Relaxed structures: P-6m2 MoC(11-20) on P6/mmm YCo5(0001)

3 cells of MoC(11-20) on 2 of YCo5(0001), with [1-100] along [11-20]; the film is strained by +0.8% and −2.3% in the plane and +0.5% along its normal. The learned potential PET-MAD placed the film on the substrate, for up to three pairs of terminations. DFT then relaxed up to 6 Å on each side of the interface, with the rest of the substrate held and the rest of the film rigid, and the same atoms of each slab alone.

The interface (24 C, 30 Co, 24 Mo and 6 Y atoms), relaxed in r2SCAN+rVV10:
84
Lattice="4.9212 0 0 0 8.5237 0 0 0 35.84" pbc="T T F"
Y 0 0 7.108
Co 2.461 1.421 7.108
Co 0 2.841 7.108
Y 2.461 4.262 7.108
Co 0 5.682 7.108
Co 2.461 7.103 7.108
Co 2.461 0 9.052
Co 1.23 2.131 9.052
Co 3.691 2.131 9.052
Co 0 4.262 9.052
Co 1.23 6.393 9.052
Co 3.691 6.393 9.052
Y 0 0 10.996
Co 2.461 1.421 10.996
Co 0 2.841 10.996
Y 2.461 4.262 10.996
Co 0 5.682 10.996
Co 2.461 7.103 10.996
Co 1.22 2.148 12.916
Co 1.21 6.365 12.923
Co 3.682 2.155 12.952
Co 4.914 4.264 12.953
Co 3.673 6.374 12.97
Co 2.426 8.521 12.955
Y 4.764 0.001 14.878
Co 2.309 1.516 14.869
Co 0.15 2.905 14.91
Co 0.197 5.563 14.934
Co 2.252 7.066 14.877
Y 2.596 4.273 15.02
Co 3.671 6.354 16.629
Co 2.404 0.013 16.706
Co 3.694 2.211 16.661
Co 1.116 2.097 16.898
Co 1.082 6.467 16.92
Co 0.258 4.275 17.252
Mo 2.813 4.262 18.575
C 1.306 8.518 18.634
C 1.231 2.901 18.678
C 1.233 5.63 18.678
Mo 2.812 7.099 18.748
Mo 2.804 1.428 18.754
C 3.675 0.002 20.113
Mo 0.379 1.423 20.051
C 3.65 2.87 20.09
Mo 0.364 4.265 20.066
C 3.651 5.659 20.09
Mo 0.381 7.105 20.052
C 1.176 0.003 21.534
C 1.173 2.841 21.534
Mo 2.827 4.265 21.54
C 1.175 5.689 21.534
Mo 2.828 1.426 21.565
Mo 2.829 7.104 21.564
C 3.641 0.003 23.006
Mo 0.365 1.424 22.992
C 3.64 2.848 23.003
Mo 0.364 4.265 22.991
C 3.64 5.683 23.003
Mo 0.365 7.106 22.992
C 1.178 0.001 24.452
Mo 2.825 1.425 24.459
C 1.178 2.842 24.452
Mo 2.825 4.266 24.459
C 1.178 5.684 24.452
Mo 2.825 7.108 24.459
C 3.635 0 25.902
Mo 0.363 1.424 25.904
C 3.635 2.841 25.902
Mo 0.363 4.265 25.904
C 3.635 5.682 25.902
Mo 0.363 7.106 25.904
Mo 2.842 1.423 27.372
C 1.206 2.839 27.374
Mo 2.842 4.265 27.372
C 1.206 5.68 27.374
Mo 2.842 7.106 27.372
C 1.206 8.521 27.374
C 3.796 2.837 28.625
C 3.796 5.678 28.625
C 3.796 8.52 28.625
Mo 0.307 1.424 28.735
Mo 0.307 4.265 28.735
Mo 0.307 7.107 28.735

The strained slab of P-6m2 MoC(11-20) alone (24 C and 24 Mo atoms), relaxed in r2SCAN+rVV10:
48
Lattice="4.9212 0 0 0 8.5237 0 0 0 23.04" pbc="T T F"
Mo 2.752 1.423 6.502
Mo 2.752 4.264 6.502
Mo 2.752 7.105 6.502
C 1.316 0.002 6.579
C 1.316 2.843 6.579
C 1.316 5.684 6.579
C 3.642 0.002 7.887
Mo 0.355 1.423 7.883
C 3.642 2.843 7.887
Mo 0.355 4.264 7.883
C 3.642 5.684 7.887
Mo 0.355 7.105 7.883
C 1.166 0.002 9.345
Mo 2.817 1.423 9.347
C 1.166 2.843 9.345
Mo 2.817 4.264 9.347
C 1.166 5.684 9.345
Mo 2.817 7.105 9.347
C 3.626 0.002 10.8
Mo 0.348 1.423 10.794
C 3.626 2.844 10.8
Mo 0.348 4.264 10.794
C 3.626 5.685 10.8
Mo 0.348 7.105 10.794
C 1.163 0 12.253
Mo 2.81 1.424 12.26
C 1.163 2.841 12.253
Mo 2.81 4.265 12.26
C 1.163 5.682 12.253
Mo 2.81 7.106 12.26
Mo 0.348 1.423 13.705
C 3.62 2.84 13.703
Mo 0.348 4.264 13.705
C 3.62 5.681 13.703
Mo 0.348 7.105 13.705
C 3.62 8.522 13.703
Mo 2.826 1.422 15.173
C 1.191 2.838 15.175
Mo 2.826 4.263 15.173
C 1.191 5.679 15.175
Mo 2.826 7.105 15.173
C 1.191 8.52 15.175
C 3.78 2.836 16.426
C 3.78 5.677 16.426
C 3.78 8.518 16.426
Mo 0.291 1.423 16.536
Mo 0.291 4.264 16.536
Mo 0.291 7.105 16.536

The interface (24 C, 30 Co, 24 Mo and 6 Y atoms), relaxed in r2SCAN+rVV10:
84
Lattice="4.9212 0 0 0 8.5237 0 0 0 35.84" pbc="T T F"
Co 2.461 0 6.974
Co 1.23 2.131 6.974
Co 3.691 2.131 6.974
Co 0 4.262 6.974
Co 1.23 6.393 6.974
Co 3.691 6.393 6.974
Y 0 0 8.918
Co 2.461 1.421 8.918
Co 0 2.841 8.918
Y 2.461 4.262 8.918
Co 0 5.682 8.918
Co 2.461 7.103 8.918
Co 2.461 0 10.862
Co 1.23 2.131 10.862
Co 3.691 2.131 10.862
Co 0 4.262 10.862
Co 1.23 6.393 10.862
Co 3.691 6.393 10.862
Y 0.106 0.009 12.758
Co 2.633 1.381 12.815
Co 4.814 2.889 12.823
Co 4.865 5.717 12.817
Co 2.585 7.057 12.814
Y 2.408 4.25 12.851
Co 1.308 2.158 14.734
Co 1.308 6.353 14.747
Co 2.445 8.517 14.749
Co 3.719 2.182 14.79
Co 0.11 4.253 14.821
Co 3.724 6.337 14.792
Y 4.808 8.52 16.36
Co 2.375 1.426 16.692
Co 2.377 7.082 16.702
Co 0.361 2.827 16.791
Co 0.358 5.682 16.794
Y 2.971 4.253 16.897
C 4.44 2.796 18.711
C 4.44 5.711 18.714
Mo 1.119 1.416 18.86
Mo 1.007 4.255 18.9
Mo 1.117 7.093 18.861
C 4.57 8.516 18.906
Mo 3.605 1.412 20.194
Mo 3.575 4.254 20.175
Mo 3.604 7.097 20.194
C 1.947 2.83 20.256
C 1.946 5.678 20.256
C 1.991 8.516 20.273
Mo 1.139 1.414 21.715
C 4.395 2.834 21.673
Mo 1.129 4.254 21.71
C 4.395 5.674 21.673
Mo 1.139 7.094 21.715
C 4.41 8.516 21.686
Mo 3.599 1.414 23.14
Mo 3.594 4.254 23.138
Mo 3.599 7.094 23.14
C 1.952 2.834 23.153
C 1.952 5.674 23.153
C 1.954 8.516 23.156
Mo 1.137 1.414 24.61
C 4.411 2.831 24.602
Mo 1.137 4.255 24.61
C 4.411 5.672 24.602
Mo 1.137 7.096 24.61
C 4.411 8.514 24.602
Mo 3.596 1.412 26.054
C 1.947 2.83 26.052
Mo 3.596 4.253 26.054
C 1.947 5.671 26.052
Mo 3.596 7.095 26.054
C 1.947 8.512 26.052
Mo 1.154 1.412 27.523
C 4.439 2.828 27.524
Mo 1.154 4.253 27.523
C 4.439 5.669 27.524
Mo 1.154 7.094 27.523
C 4.439 8.51 27.524
C 2.108 2.826 28.775
C 2.108 5.667 28.775
C 2.108 8.508 28.775
Mo 3.54 1.413 28.885
Mo 3.54 4.254 28.885
Mo 3.54 7.095 28.885
